Relaxed crystal structures

ThCu2P2 (P-3m1), relaxed in r2SCAN:
{"group": "P-3m1", "cell": {"a": 4.009, "c": 6.49}, "sites": [["Th", "1a", 0, 0, 0], ["Cu", "2d", "1/3", "2/3", 0.3643], ["P", "2d", "1/3", "2/3", 0.7313]]}

Li2CeP2 (P-3m1), relaxed in r2SCAN:
{"group": "P-3m1", "cell": {"a": 4.152, "c": 6.656}, "sites": [["Ce", "1a", 0, 0, 0], ["Li", "2d", "1/3", "2/3", 0.3787], ["P", "2d", "1/3", "2/3", 0.7686]]}

Li2ThP2 (P-3m1), relaxed in r2SCAN:
{"group": "P-3m1", "cell": {"a": 4.207, "c": 6.778}, "sites": [["Th", "1a", 0, 0, 0], ["Li", "2d", "1/3", "2/3", 0.3817], ["P", "2d", "1/3", "2/3", 0.7631]]}

Li2ZrP2 (P-3m1), relaxed in r2SCAN:
{"group": "P-3m1", "cell": {"a": 3.867, "c": 6.595}, "sites": [["Zr", "1a", 0, 0, 0], ["Li", "2d", "1/3", "2/3", 0.3756], ["P", "2d", "1/3", "2/3", 0.7736]]}

Na2ThP2 (P-3m1), relaxed in r2SCAN:
{"group": "P-3m1", "cell": {"a": 4.385, "c": 7.384}, "sites": [["Th", "1a", 0, 0, 0], ["Na", "2d", "1/3", "2/3", 0.3786], ["P", "2d", "1/3", "2/3", 0.7945]]}

Na2CeP2 (P-3m1), relaxed in r2SCAN:
{"group": "P-3m1", "cell": {"a": 4.361, "c": 7.232}, "sites": [["Ce", "1a", 0, 0, 0], ["Na", "2d", "1/3", "2/3", 0.3742], ["P", "2d", "1/3", "2/3", 0.8016]]}

CeCu2P2 (P-3m1), relaxed in r2SCAN:
{"group": "P-3m1", "cell": {"a": 3.945, "c": 6.438}, "sites": [["Ce", "1a", 0, 0, 0], ["Cu", "2d", "1/3", "2/3", 0.3687], ["P", "2d", "1/3", "2/3", 0.7355]]}

ZrCu2P2 (P-3m1), relaxed in r2SCAN:
{"group": "P-3m1", "cell": {"a": 3.799, "c": 6.161}, "sites": [["Zr", "1a", 0, 0, 0], ["Cu", "2d", "1/3", "2/3", 0.3614], ["P", "2d", "1/3", "2/3", 0.748]]}

CaZn2P2 (P-3m1), relaxed in r2SCAN:
{"group": "P-3m1", "cell": {"a": 4.014, "c": 6.811}, "sites": [["Ca", "1a", 0, 0, 0], ["Zn", "2d", "1/3", "2/3", 0.3669], ["P", "2d", "1/3", "2/3", 0.7366]]}
